Relaxed structures from a DFT study of the asymmetric 67° grain boundary (-4 7 -1)/(1 -6 13) in C11b WSi2

They can include metastable forms and reference structures, such as a clean host or a free molecule. Learned potentials proposed many of the starting structures, and made any amorphous part.

A form of the boundary (162 Si and 81 W atoms), relaxed in r2SCAN:
243
Lattice="10.1438 0 0.0034 3.5588 9.9901 0.0095 -0.8647 5.7554 32.7531" pbc="T T T"
Si 7.87 2.581 0.13
Si 8.878 0.197 0.273
W 3.307 7.783 0.408
Si 4.319 5.377 0.542
Si 5.327 2.984 0.671
W 6.345 0.573 0.79
Si 10.915 8.154 0.936
Si 11.919 5.777 1.066
W 2.795 3.36 1.174
Si 3.807 0.952 1.328
Si 8.368 8.556 1.448
W 9.384 6.147 1.571
Si 10.406 3.734 1.729
Si 1.255 1.342 1.833
W 5.83 8.937 1.99
Si 6.851 6.52 2.132
Si 7.857 4.121 2.221
W 8.873 1.723 2.38
Si 3.307 9.3 2.583
Si 4.308 6.917 2.677
W 5.327 4.516 2.763
Si 6.345 2.106 2.932
Si 10.918 9.686 3.053
W 11.916 7.301 3.187
Si 2.779 4.911 3.297
Si 3.794 2.495 3.439
W 8.387 10.091 3.553
Si 9.4 7.681 3.686
Si 10.382 5.275 3.832
W 1.259 2.883 3.899
Si 5.856 10.488 4.111
Si 6.848 8.055 4.231
W 7.852 5.649 4.295
Si 8.89 3.269 4.513
Si 9.857 0.873 4.688
W 4.353 8.46 4.774
Si 6.378 3.656 5.049
Si 5.364 6.06 4.986
W 7.334 1.241 5.097
W 3.831 4.083 5.442
Si 2.823 6.494 5.487
Si 12.02 8.888 5.633
Si 4.796 1.613 5.688
W 10.374 6.797 5.889
Si 9.488 9.257 5.853
Si 1.244 4.294 5.974
Si 7.91 7.083 6.25
W 6.995 9.537 6.24
Si 4.6 10.196 6.634
Si 2.519 2.195 6.776
W 9.869 2.429 6.777
Si 7.26 2.573 7.137
Si 9.163 4.875 7.119
W 6.534 4.957 7.298
Si 4.14 4 7.742
Si 1.578 5.974 7.818
W 4.075 6.524 7.798
Si 6.396 7.51 7.934
Si 9.33 7.891 8.101
W 11.749 8.428 8.285
W 9.295 10.498 8.356
Si 4.009 9.034 8.492
Si 11.968 10.896 8.515
Si 6.66 9.98 8.614
Si 0.7 1.748 8.972
Si 5.694 2.963 9.147
Si 8.215 3.754 9.246
W 3.139 2.381 9.273
W 10.705 4.259 9.442
Si 3.055 4.932 9.618
Si 5.636 5.589 9.673
W 8.118 6.263 9.795
Si 10.675 6.811 9.946
Si 3.077 7.439 10.098
W 5.634 8.153 10.255
Si 8.175 8.792 10.314
Si 10.719 9.433 10.379
W 3.121 10.041 10.656
Si 5.635 10.67 10.828
W 7.173 1.971 10.944
Si 8.227 11.318 10.893
Si 9.695 2.586 11.117
Si 2.071 3.258 11.338
W 4.648 3.901 11.449
Si 7.154 4.537 11.522
Si 9.688 5.165 11.618
W 2.086 5.801 11.832
Si 4.626 6.438 11.961
Si 7.184 7.082 12.042
W 9.7 7.738 12.179
Si 2.082 8.359 12.339
Si 4.634 9.015 12.501
W 7.194 9.631 12.612
Si 9.726 10.269 12.72
Si 12.252 10.932 12.856
W 4.631 11.564 13.043
Si 6.176 2.844 13.228
Si 7.182 12.188 13.15
W 8.686 3.487 13.382
Si 1.067 4.131 13.547
Si 3.628 4.766 13.656
W 6.167 5.412 13.798
Si 8.693 6.043 13.919
Si 11.227 6.699 14.045
W 3.623 7.324 14.197
Si 6.164 7.953 14.331
Si 8.708 8.61 14.445
W 11.234 9.244 14.587
Si 3.623 9.876 14.736
Si 6.175 10.528 14.854
W 8.71 11.157 14.983
Si 11.236 11.798 15.119
Si 3.634 12.448 15.247
W 2.612 3.092 15.392
Si 5.147 3.723 15.518
Si 7.691 4.375 15.628
W 10.221 5.01 15.776
Si 2.609 5.642 15.919
Si 5.158 6.294 16.035
W 7.694 6.929 16.171
Si 10.226 7.56 16.312
Si 2.623 8.213 16.437
W 5.155 8.844 16.577
Si 7.691 9.479 16.713
Si 10.24 10.131 16.83
W 2.628 10.763 16.973
Si 5.158 11.398 17.12
Si 7.702 12.05 17.23
W 10.237 12.68 17.356
Si 9.215 3.325 17.501
Si 1.613 3.975 17.63
W 4.139 4.616 17.766
Si 6.674 5.244 17.894
Si 9.226 5.897 18.013
W 1.615 6.529 18.162
Si 4.141 7.162 18.303
Si 6.685 7.82 18.418
W 9.226 8.448 18.552
Si 1.622 9.074 18.703
Si 4.156 9.73 18.83
W 6.682 10.361 18.951
Si 9.221 11.006 19.093
Si 11.782 11.642 19.201
W 4.163 12.285 19.367
Si 6.673 12.929 19.52
Si 5.667 3.584 19.598
W 8.218 4.209 19.706
Si 0.597 4.84 19.892
Si 3.123 5.503 20.029
W 5.655 6.141 20.137
Si 8.215 6.758 20.247
Si 10.767 7.413 20.409
W 3.149 8.035 20.569
Si 5.665 8.691 20.707
Si 8.223 9.335 20.787
W 10.763 9.972 20.916
Si 3.161 10.607 21.131
Si 5.694 11.236 21.226
W 8.201 11.872 21.3
Si 10.778 12.514 21.41
Si 3.154 13.186 21.632
W 5.676 13.801 21.804
Si 4.622 4.454 21.856
Si 7.214 5.102 21.92
W 9.728 5.732 22.093
Si 2.13 6.34 22.369
Si 4.674 6.981 22.435
W 7.215 7.62 22.493
Si 9.772 8.334 22.651
Si 2.174 8.962 22.803
W 4.731 9.51 22.953
Si 7.213 10.184 23.075
Si 9.794 10.841 23.131
W 2.144 11.513 23.307
Si 4.634 12.019 23.502
W 9.71 13.391 23.475
Si 7.155 12.809 23.601
Si 12.149 14.024 23.776
Si 6.189 5.792 24.134
Si 0.881 4.876 24.234
Si 8.84 6.738 24.256
W 3.554 5.275 24.392
W 1.1 7.345 24.463
Si 3.519 7.881 24.648
Si 6.453 8.262 24.815
Si 11.271 9.799 24.93
W 8.774 9.248 24.95
Si 8.709 11.773 25.007
W 6.315 10.815 25.45
Si 3.686 10.897 25.629
Si 5.589 13.199 25.612
W 2.98 13.344 25.972
Si 10.33 13.577 25.973
Si 8.249 5.576 26.115
W 5.854 6.236 26.509
Si 4.939 8.69 26.499
Si 11.605 11.479 26.775
Si 3.361 6.516 26.895
W 2.475 8.976 26.859
Si 0.829 6.885 27.116
Si 8.053 14.159 27.061
Si 10.026 9.279 27.261
W 9.018 11.689 27.307
Si 6.471 12.117 27.7
W 5.515 14.532 27.652
Si 7.485 9.713 27.763
W 8.496 7.312 27.975
Si 2.992 14.9 28.06
Si 3.959 12.504 28.236
Si 6.001 7.718 28.518
W 4.997 10.124 28.454
Si 6.993 5.285 28.637
W 11.59 12.89 28.85
Si 2.467 10.498 28.917
Si 3.449 8.091 29.063
W 4.462 5.682 29.196
Si 9.055 13.278 29.309
Si 10.07 10.862 29.451
W 0.933 8.471 29.561
Si 1.931 6.087 29.695
Si 6.504 13.667 29.816
W 7.522 11.256 29.986
Si 8.541 8.856 30.071
Si 9.542 6.473 30.166
W 3.976 14.049 30.368
Si 4.992 11.651 30.527
Si 5.998 9.253 30.616
W 7.019 6.836 30.758
Si 11.594 14.431 30.915
Si 2.443 12.039 31.02
W 3.465 9.626 31.177
Si 4.481 7.217 31.301
Si 9.042 14.821 31.42
W 10.054 12.413 31.574
Si 0.93 9.996 31.683
Si 1.933 7.619 31.813
W 6.504 15.2 31.958
Si 7.522 12.788 32.078
Si 8.53 10.396 32.207
W 9.542 7.99 32.34
Si 3.971 15.575 32.475
Si 4.979 13.192 32.618
W 5.987 10.75 32.753

A form of the boundary (162 Si and 81 W atoms), relaxed in r2SCAN:
243
Lattice="10.1438 0 0.0041 3.5588 9.9901 0.0101 -0.8229 5.7506 32.7507" pbc="T T T"
Si 7.869 2.58 0.129
Si 8.878 0.197 0.271
W 3.307 7.783 0.407
Si 4.318 5.377 0.541
Si 5.325 2.985 0.671
W 6.344 0.572 0.789
Si 10.916 8.153 0.934
Si 11.919 5.777 1.066
W 2.794 3.361 1.177
Si 3.807 0.952 1.329
Si 8.368 8.556 1.448
W 9.382 6.146 1.575
Si 10.408 3.732 1.728
Si 1.255 1.345 1.839
W 5.831 8.935 1.993
Si 6.851 6.517 2.126
Si 7.858 4.124 2.224
W 8.872 1.721 2.376
Si 3.307 9.3 2.58
Si 4.306 6.917 2.678
W 5.33 4.519 2.764
Si 6.342 2.102 2.925
Si 10.918 9.685 3.052
W 11.917 7.302 3.185
Si 2.782 4.911 3.301
Si 3.791 2.496 3.44
W 8.386 10.089 3.551
Si 9.402 7.684 3.684
Si 10.398 5.274 3.825
W 1.254 2.886 3.908
Si 5.854 10.491 4.112
Si 6.844 8.059 4.226
W 7.861 5.639 4.325
Si 8.887 3.255 4.498
Si 9.857 0.874 4.69
W 4.353 8.462 4.771
Si 6.361 3.643 5.033
Si 5.36 6.064 4.996
W 7.332 1.24 5.092
W 3.829 4.083 5.445
Si 2.82 6.495 5.492
Si 12.024 8.892 5.622
Si 4.794 1.611 5.687
W 10.373 6.796 5.881
Si 9.488 9.258 5.862
Si 1.257 4.294 6.028
W 6.99 9.543 6.235
Si 7.916 7.13 6.254
Si 4.594 10.193 6.636
Si 9.001 4.817 6.724
Si 2.527 2.183 6.783
W 9.854 2.43 6.783
Si 7.228 2.557 7.139
W 6.513 4.964 7.272
Si 4.139 3.999 7.745
Si 1.588 5.973 7.822
W 4.081 6.531 7.798
Si 6.404 7.507 7.943
Si 9.356 7.874 8.109
W 11.766 8.43 8.279
W 9.311 10.499 8.343
Si 4.029 9.037 8.502
Si 11.983 10.902 8.52
Si 6.681 9.978 8.618
Si 0.721 1.751 8.975
Si 5.716 2.975 9.147
Si 8.297 3.781 9.127
W 3.163 2.376 9.274
W 10.771 4.248 9.477
Si 3.084 4.938 9.627
Si 5.655 5.589 9.671
W 8.132 6.273 9.805
Si 10.692 6.8 9.941
Si 3.092 7.442 10.102
W 5.652 8.155 10.255
Si 8.197 8.792 10.313
Si 10.74 9.432 10.378
W 3.14 10.04 10.656
Si 5.656 10.673 10.831
W 7.2 1.973 10.931
Si 8.254 11.319 10.893
Si 9.713 2.595 11.11
Si 2.085 3.26 11.337
W 4.671 3.9 11.446
Si 7.185 4.529 11.501
Si 9.708 5.163 11.616
W 2.111 5.808 11.84
Si 4.649 6.438 11.961
Si 7.207 7.077 12.039
W 9.723 7.738 12.179
Si 2.103 8.36 12.34
Si 4.655 9.015 12.502
W 7.218 9.631 12.611
Si 9.751 10.272 12.715
Si 12.275 10.934 12.854
W 4.656 11.561 13.046
Si 7.205 12.188 13.149
Si 6.202 2.843 13.223
W 8.707 3.487 13.382
Si 1.09 4.131 13.547
Si 3.65 4.765 13.655
W 6.189 5.41 13.795
Si 8.716 6.041 13.916
Si 11.248 6.699 14.046
W 3.646 7.324 14.198
Si 6.187 7.952 14.329
Si 8.731 8.609 14.443
W 11.256 9.244 14.585
Si 3.646 9.876 14.735
Si 6.197 10.527 14.853
W 8.733 11.156 14.981
Si 11.258 11.798 15.117
Si 3.656 12.446 15.246
W 2.634 3.091 15.391
Si 5.169 3.721 15.516
Si 7.713 4.373 15.626
W 10.243 5.009 15.775
Si 2.631 5.64 15.918
Si 5.18 6.291 16.034
W 7.716 6.927 16.169
Si 10.247 7.558 16.31
Si 2.646 8.211 16.436
W 5.177 8.842 16.577
Si 7.713 9.478 16.712
Si 10.262 10.129 16.829
W 2.65 10.76 16.971
Si 5.18 11.396 17.12
Si 7.724 12.047 17.23
W 10.259 12.678 17.355
Si 9.237 3.323 17.5
Si 1.635 3.971 17.629
W 4.16 4.613 17.765
Si 6.696 5.242 17.893
Si 9.247 5.893 18.011
W 1.637 6.525 18.161
Si 4.162 7.16 18.303
Si 6.706 7.817 18.417
W 9.247 8.445 18.548
Si 1.645 9.07 18.7
Si 4.177 9.728 18.83
W 6.704 10.359 18.951
Si 9.243 11.004 19.091
Si 11.803 11.638 19.199
W 4.186 12.282 19.364
Si 6.691 12.926 19.523
Si 5.688 3.581 19.597
W 8.237 4.208 19.7
Si 0.618 4.835 19.892
Si 3.142 5.497 20.031
W 5.675 6.138 20.135
Si 8.238 6.754 20.244
Si 10.79 7.409 20.406
W 3.17 8.031 20.567
Si 5.687 8.692 20.707
Si 8.244 9.331 20.785
W 10.782 9.961 20.906
Si 3.185 10.606 21.13
Si 5.708 11.24 21.245
W 8.222 11.869 21.3
Si 10.808 12.509 21.409
Si 3.18 13.174 21.636
W 5.693 13.796 21.815
Si 4.639 4.45 21.853
Si 7.237 5.096 21.915
W 9.753 5.729 22.09
Si 2.153 6.337 22.368
Si 4.696 6.977 22.433
W 7.241 7.614 22.491
Si 9.801 8.326 22.644
Si 2.201 8.968 22.805
W 4.761 9.496 22.941
Si 7.238 10.18 23.075
Si 9.809 10.831 23.119
W 2.122 11.521 23.269
W 9.73 13.393 23.472
Si 4.596 11.988 23.619
Si 7.177 12.794 23.599
Si 12.172 14.018 23.771
Si 6.212 5.79 24.128
Si 0.91 4.867 24.226
Si 8.864 6.731 24.244
W 3.582 5.27 24.403
W 1.127 7.339 24.467
Si 3.537 7.895 24.637
Si 6.489 8.262 24.803
W 8.812 9.238 24.948
Si 11.305 9.796 24.924
Si 8.754 11.77 25.001
W 6.38 10.805 25.474
Si 5.665 13.212 25.607
Si 3.892 10.952 26.022
W 3.039 13.339 25.963
Si 10.366 13.586 25.963
Si 8.299 5.576 26.11
W 5.903 6.226 26.511
Si 4.977 8.639 26.492
Si 11.636 11.475 26.718
Si 3.405 6.511 26.884
W 2.52 8.973 26.865
Si 0.869 6.877 27.124
Si 8.099 14.158 27.059
Si 10.073 9.274 27.254
W 9.064 11.686 27.301
Si 6.532 12.126 27.713
W 5.561 14.529 27.654
Si 7.533 9.705 27.75
W 8.54 7.307 27.975
Si 3.036 14.895 28.056
Si 4.006 12.514 28.248
W 5.032 10.129 28.421
Si 6.049 7.71 28.52
Si 7.039 5.278 28.634
W 11.639 12.883 28.838
Si 2.495 10.495 28.921
Si 3.491 8.085 29.062
W 4.507 5.68 29.195
Si 9.102 13.273 29.306
Si 10.111 10.858 29.445
W 0.976 8.467 29.561
Si 1.975 6.084 29.694
Si 6.551 13.667 29.821
W 7.563 11.25 29.983
Si 8.587 8.852 30.069
Si 9.586 6.469 30.166
W 4.021 14.048 30.37
Si 5.035 11.645 30.522
Si 6.042 9.252 30.62
W 7.062 6.834 30.753
Si 11.638 14.424 30.907
Si 2.485 12.037 31.018
W 3.511 9.623 31.171
Si 4.525 7.213 31.298
Si 9.087 14.817 31.417
W 10.099 12.408 31.569
Si 0.974 9.992 31.68
Si 1.977 7.616 31.812
W 6.549 15.197 31.958
Si 7.568 12.784 32.075
Si 8.575 10.392 32.205
W 9.586 7.986 32.339
Si 4.015 15.572 32.475
Si 5.024 13.189 32.617
W 6.028 10.746 32.751

A form of the boundary (162 Si and 81 W atoms), relaxed in r2SCAN:
243
Lattice="10.1438 0 -0.0058 3.5588 9.9901 0.0019 -0.9341 5.7292 32.7942" pbc="T T T"
W 6.851 4.995 0
Si 7.87 2.581 0.128
Si 8.877 0.198 0.271
W 3.307 7.783 0.407
Si 4.319 5.375 0.543
Si 5.326 2.984 0.671
W 6.346 0.573 0.791
Si 10.915 8.154 0.938
Si 11.917 5.777 1.065
W 2.796 3.359 1.176
Si 3.808 0.952 1.33
Si 8.366 8.557 1.449
W 9.38 6.147 1.57
Si 10.406 3.735 1.727
Si 1.257 1.342 1.832
W 5.827 8.936 1.994
Si 6.848 6.519 2.134
Si 7.856 4.122 2.222
W 8.868 1.724 2.381
Si 3.303 9.296 2.572
Si 4.305 6.916 2.676
W 5.326 4.512 2.769
Si 6.343 2.106 2.92
Si 10.918 9.692 3.068
W 11.914 7.298 3.182
Si 2.781 4.91 3.299
Si 3.795 2.494 3.447
W 8.394 10.095 3.56
Si 9.393 7.676 3.681
Si 10.379 5.278 3.835
W 1.26 2.883 3.896
Si 5.863 10.485 4.119
Si 6.837 8.05 4.236
W 7.846 5.65 4.291
Si 8.886 3.276 4.507
Si 9.887 0.869 4.65
W 4.335 8.457 4.772
Si 5.356 6.061 4.991
W 7.346 1.237 5.142
Si 6.377 3.657 5.063
W 3.834 4.084 5.451
Si 2.822 6.487 5.5
Si 11.988 8.838 5.57
Si 4.79 1.613 5.728
Si 9.458 9.241 5.824
W 10.368 6.803 5.894
Si 1.266 4.313 5.958
W 6.987 9.53 6.24
Si 7.897 7.066 6.269
W 9.888 2.422 6.731
Si 4.607 10.161 6.653
Si 2.49 2.191 6.783
Si 7.269 2.652 7.197
Si 9.159 4.868 7.166
W 6.502 4.988 7.293
Si 11.921 10.611 7.54
Si 4.129 3.986 7.762
Si 1.544 5.951 7.841
W 4.041 6.516 7.82
Si 6.357 7.521 7.934
Si 9.305 7.895 8.115
W 11.723 8.372 8.328
W 9.307 10.505 8.268
Si 3.964 9.047 8.537
Si 6.627 9.976 8.616
Si 0.606 1.713 8.984
Si 5.663 2.919 9.183
W 3.096 2.365 9.282
Si 8.163 3.734 9.321
W 10.661 4.233 9.444
Si 3.016 4.914 9.634
Si 5.595 5.577 9.691
W 8.079 6.247 9.805
Si 10.631 6.791 9.98
Si 3.05 7.426 10.137
W 5.611 8.135 10.267
Si 8.147 8.781 10.335
Si 10.724 9.479 10.371
W 3.104 9.999 10.709
Si 5.596 10.656 10.843
Si 8.174 11.31 10.929
W 7.099 1.98 11.042
Si 9.62 2.532 11.096
Si 2.02 3.235 11.353
W 4.595 3.892 11.465
Si 7.104 4.532 11.553
Si 9.646 5.138 11.635
W 2.039 5.776 11.853
Si 4.585 6.424 11.984
Si 7.143 7.07 12.062
W 9.655 7.727 12.195
Si 2.031 8.345 12.356
Si 4.57 9.001 12.511
W 7.148 9.614 12.628
Si 9.682 10.251 12.74
Si 12.203 10.911 12.884
W 4.584 11.551 13.064
Si 7.133 12.173 13.172
Si 6.125 2.82 13.251
W 8.642 3.472 13.406
Si 1.017 4.11 13.564
Si 3.579 4.748 13.676
W 6.12 5.396 13.82
Si 8.648 6.026 13.937
Si 11.182 6.679 14.065
W 3.579 7.304 14.219
Si 6.115 7.937 14.349
Si 8.661 8.593 14.467
W 11.185 9.222 14.613
Si 3.576 9.857 14.757
Si 6.123 10.51 14.873
W 8.657 11.14 15.011
Si 11.186 11.778 15.14
Si 3.585 12.427 15.268
W 2.563 3.073 15.413
Si 5.099 3.706 15.541
Si 7.644 4.353 15.648
W 10.172 4.991 15.797
Si 2.561 5.623 15.939
Si 5.108 6.274 16.058
W 7.645 6.909 16.191
Si 10.177 7.54 16.333
Si 2.573 8.192 16.459
W 5.105 8.824 16.6
Si 7.641 9.458 16.734
Si 10.189 10.109 16.852
W 2.577 10.741 16.995
Si 5.106 11.379 17.144
Si 7.651 12.026 17.251
W 10.187 12.659 17.378
Si 9.165 3.305 17.524
Si 1.563 3.954 17.651
W 4.093 4.593 17.781
Si 6.626 5.222 17.918
Si 9.174 5.875 18.034
W 1.565 6.51 18.178
Si 4.088 7.139 18.324
Si 6.635 7.795 18.442
W 9.171 8.428 18.572
Si 1.568 9.053 18.726
Si 4.101 9.706 18.855
W 6.63 10.336 18.972
Si 9.171 10.984 19.115
Si 11.732 11.622 19.228
W 4.108 12.26 19.385
Si 6.625 12.912 19.54
Si 5.617 3.559 19.619
W 8.165 4.181 19.728
Si 0.547 4.821 19.908
Si 3.068 5.482 20.051
W 5.602 6.118 20.163
Si 8.179 6.731 20.28
Si 10.719 7.387 20.435
W 3.095 8.005 20.596
Si 5.607 8.662 20.729
Si 8.165 9.309 20.807
W 10.711 9.956 20.939
Si 3.104 10.594 21.156
Si 5.646 11.2 21.238
W 8.154 11.84 21.327
Si 10.73 12.498 21.438
Si 3.13 13.2 21.695
W 5.651 13.752 21.749
Si 4.576 4.422 21.862
Si 7.154 5.076 21.948
W 9.646 5.734 22.082
Si 2.025 6.253 22.421
Si 4.603 6.951 22.457
W 7.139 7.597 22.525
Si 9.7 8.307 22.654
Si 2.119 8.941 22.812
W 4.671 9.485 22.987
Si 7.155 10.156 23.101
Si 9.733 10.819 23.158
W 2.089 11.499 23.348
Si 4.587 11.998 23.47
W 9.654 13.367 23.509
Si 7.087 12.813 23.608
Si 12.144 14.019 23.807
Si 6.123 5.756 24.175
Si 8.786 6.686 24.255
W 3.443 5.227 24.523
W 1.027 7.36 24.463
Si 3.445 7.837 24.676
Si 6.393 8.211 24.857
W 8.708 9.216 24.972
Si 11.205 9.781 24.95
Si 8.621 11.746 25.03
Si 0.828 5.121 25.252
W 6.248 10.745 25.498
Si 3.591 10.864 25.626
Si 5.481 13.08 25.594
Si 10.259 13.541 26.008
Si 8.143 5.571 26.139
W 2.862 13.31 26.06
Si 4.853 8.666 26.522
W 5.763 6.202 26.552
Si 11.484 11.419 26.833
W 2.382 8.93 26.898
Si 3.292 6.491 26.967
Si 7.96 14.119 27.063
Si 0.762 6.894 27.221
Si 9.928 9.246 27.291
W 8.916 11.649 27.34
W 5.404 14.496 27.649
Si 6.373 12.075 27.728
Si 7.394 9.671 27.801
W 8.415 7.275 28.019
Si 2.863 14.863 28.141
Si 3.864 12.456 28.285
W 4.903 10.083 28.5
Si 5.912 7.682 28.556
Si 6.887 5.248 28.672
W 11.49 12.849 28.895
Si 2.37 10.454 28.956
Si 3.357 8.056 29.11
W 4.356 5.637 29.231
Si 8.955 13.238 29.345
Si 9.969 10.822 29.493
W 0.836 8.434 29.609
Si 1.832 6.04 29.723
Si 6.407 13.626 29.872
W 7.423 11.22 30.022
Si 8.445 8.817 30.115
Si 9.447 6.437 30.219
W 3.882 14.009 30.41
Si 4.894 11.61 30.569
Si 5.902 9.213 30.658
W 6.923 6.797 30.797
Si 11.493 14.39 30.959
Si 2.344 11.997 31.064
W 3.369 9.586 31.221
Si 4.384 7.175 31.342
Si 8.942 14.781 31.462
W 9.953 12.373 31.615
Si 0.833 9.955 31.727
Si 1.835 7.578 31.854
W 6.404 15.159 32
Si 7.423 12.749 32.12
Si 8.431 10.358 32.249
W 9.443 7.949 32.384
Si 3.873 15.534 32.52
Si 4.88 13.151 32.663

A form of the boundary (152 Si and 76 W atoms), relaxed in r2SCAN:
228
Lattice="10.1438 0 -0.0061 3.5588 9.9901 -0.0064 1.5871 -3.8393 30.8053" pbc="T T T"
W 1.779 4.995 0
Si 2.798 2.581 0.128
Si 3.805 0.198 0.271
W 8.379 7.783 0.407
Si 9.391 5.375 0.543
Si 10.398 2.984 0.671
W 1.274 0.573 0.791
Si 5.843 8.155 0.937
Si 6.846 5.777 1.065
W 7.868 3.359 1.176
Si 8.88 0.952 1.33
Si 3.294 8.557 1.45
W 4.309 6.146 1.57
Si 5.334 3.735 1.727
Si 6.329 1.342 1.832
W 10.899 8.936 1.994
Si 11.92 6.519 2.134
Si 2.784 4.122 2.222
W 3.796 1.724 2.381
Si 8.375 9.296 2.572
Si 9.378 6.916 2.677
W 10.399 4.512 2.769
Si 1.272 2.106 2.92
Si 2.288 -0.298 3.068
W 6.842 7.298 3.182
Si 7.853 4.91 3.299
Si 8.867 2.494 3.447
W 9.907 0.105 3.56
Si 4.321 7.676 3.681
Si 5.308 5.278 3.835
W 6.332 2.883 3.896
Si 7.377 0.495 4.119
Si 11.91 8.05 4.236
W 2.775 5.649 4.291
Si 3.815 3.276 4.507
Si 4.816 0.869 4.65
W 9.407 8.458 4.771
Si 10.429 6.061 4.991
W 2.275 1.236 5.142
Si 11.449 3.657 5.063
W 8.905 4.084 5.451
Si 7.893 6.487 5.5
Si 6.917 8.838 5.571
Si 9.862 1.614 5.732
Si 4.387 9.241 5.823
W 5.296 6.803 5.893
Si 6.338 4.313 5.958
W 8.5 -0.46 6.238
Si 12.969 7.065 6.27
Si 6.121 0.17 6.653
W 4.816 2.422 6.732
Si 7.562 2.191 6.782
Si 2.196 2.653 7.197
Si 4.089 4.869 7.167
W 11.575 4.988 7.292
Si 3.292 0.622 7.542
Si 9.202 3.986 7.762
Si 6.618 5.951 7.84
W 9.114 6.516 7.818
Si 11.428 7.523 7.933
Si 4.234 7.896 8.114
W 10.822 0.516 8.261
W 6.651 8.372 8.326
Si 5.478 -0.943 8.537
Si 8.14 -0.014 8.615
Si 5.679 1.713 8.984
Si 10.735 2.918 9.183
W 8.169 2.364 9.281
Si 3.093 3.733 9.32
W 5.591 4.233 9.442
Si 8.09 4.914 9.634
Si 10.668 5.577 9.69
W 13.152 6.247 9.802
Si 5.56 6.791 9.979
Si 8.122 7.426 10.138
Si 9.66 -1.21 10.333
W 10.683 8.135 10.265
Si 2.095 -0.513 10.372
W 4.617 0.008 10.708
Si 7.11 0.666 10.843
Si 9.688 1.32 10.929
W 2.029 1.977 11.04
Si 4.549 2.532 11.098
Si 7.093 3.234 11.354
W 9.669 3.891 11.462
Si 12.178 4.531 11.551
Si 4.576 5.137 11.635
W 7.11 5.777 11.851
Si 9.659 6.423 11.984
Si 12.216 7.069 12.06
W 4.584 7.726 12.192
Si 7.103 8.345 12.357
Si 6.083 -0.989 12.511
W 8.664 -0.377 12.624
Si 11.197 0.258 12.739
Si 3.572 0.921 12.887
W 6.097 1.56 13.062
Si 8.649 2.181 13.171
Si 11.199 2.817 13.249
W 3.569 3.472 13.406
Si 6.087 4.112 13.566
Si 8.651 4.747 13.674
W 11.196 5.394 13.814
Si 3.575 6.025 13.935
Si 6.109 6.68 14.068
W 8.649 7.305 14.216
Si 11.191 7.934 14.345
Si 10.175 -1.4 14.468
W 2.55 -0.769 14.617
Si 5.088 -0.132 14.759
Si 7.639 0.517 14.869
W 10.177 1.146 15.008
Si 2.552 1.79 15.151
Si 5.093 2.438 15.272
W 7.636 3.069 15.402
Si 10.178 3.7 15.532
Si 12.719 4.348 15.653
W 5.094 4.992 15.797
Si 7.632 5.621 15.936
Si 10.183 6.27 16.046
W 12.721 6.907 16.188
Si 5.096 7.538 16.337
Si 4.08 -1.796 16.46
W 6.622 -1.167 16.589
Si 9.162 -0.542 16.737
Si 11.696 0.113 16.87
W 4.075 0.744 16.991
Si 6.621 1.39 17.131
Si 9.184 2.026 17.238
W 11.702 2.666 17.399
Si 4.072 3.321 17.556
Si 6.623 3.957 17.634
W 9.174 4.578 17.742
Si 11.699 5.217 17.917
Si 4.074 5.879 18.066
W 6.608 6.514 18.18
Si 9.189 7.127 18.294
Si 8.169 -2.208 18.448
W 10.687 -1.589 18.612
Si 3.055 -0.931 18.744
Si 5.613 -0.286 18.82
W 8.161 0.361 18.954
Si 10.695 1.001 19.169
Si 3.093 1.607 19.254
W 5.602 2.247 19.342
Si 8.178 2.903 19.451
Si 10.722 3.606 19.707
W 13.242 4.16 19.765
Si 5.583 4.818 19.876
Si 8.161 5.472 19.961
W 10.654 6.129 20.096
Si 13.176 6.651 20.433
W 4.588 -1.997 20.54
Si 5.611 7.348 20.472
Si 7.149 -1.288 20.667
Si 9.711 -0.653 20.826
W 2.119 -0.109 21.003
Si 4.603 0.561 21.115
Si 7.181 1.224 21.17
W 9.68 1.905 21.363
Si 12.178 2.405 21.485
W 7.102 3.773 21.524
Si 4.536 3.219 21.622
Si 9.592 4.425 21.821
Si 7.131 6.152 22.189
Si 9.793 7.081 22.268
W 8.62 -2.235 22.478
W 4.449 5.622 22.544
Si 11.037 -1.758 22.69
Si 3.843 -1.385 22.872
W 6.157 -0.378 22.986
Si 8.653 0.187 22.964
Si 6.069 2.152 23.043
Si 11.979 5.515 23.262
W 3.696 1.15 23.513
Si 11.182 1.269 23.637
Si 13.075 3.485 23.608
Si 7.709 3.947 24.022
W 10.456 3.716 24.073
Si 9.151 5.967 24.152
Si 2.302 -0.927 24.535
W 6.771 6.598 24.566
Si 8.933 1.825 24.847
W 9.975 -0.665 24.911
Si 10.885 -3.103 24.982
Si 5.409 4.524 25.073
Si 8.354 -2.7 25.234
Si 7.378 -0.349 25.305
W 6.366 2.054 25.354
Si 3.822 2.481 25.742
W 12.997 4.902 25.662
Si 4.843 0.076 25.813
W 5.864 -2.32 26.033
Si 10.455 5.268 26.154
Si 11.457 2.862 26.298
W 12.496 0.488 26.514
Si 3.362 -1.912 26.569
Si 7.895 5.643 26.686
W 8.939 3.255 26.909
Si 9.963 0.86 26.97
Si 10.95 -1.538 27.123
W 5.364 6.033 27.244
Si 6.404 3.643 27.357
Si 7.419 1.228 27.506
W 8.429 -1.161 27.623
Si 12.984 6.436 27.736
Si 14 4.032 27.885
W 4.872 1.626 28.035
Si 5.894 -0.778 28.128
Si 6.897 -3.158 28.232
W 11.475 4.414 28.424
Si 12.487 2.016 28.582
Si 3.351 -0.381 28.671
W 4.372 -2.798 28.811
Si 8.942 4.796 28.972
Si 9.937 2.403 29.078
W 10.963 -0.009 29.234
Si 11.977 -2.419 29.355
Si 6.391 5.186 29.475
W 7.403 2.778 29.629
Si 8.426 0.36 29.74
Si 9.428 -2.017 29.867
W 13.997 5.565 30.013
Si 4.873 3.154 30.134
Si 5.88 0.763 30.262
W 6.893 -1.645 30.397
Si 11.466 5.94 30.534
Si 12.473 3.557 30.676
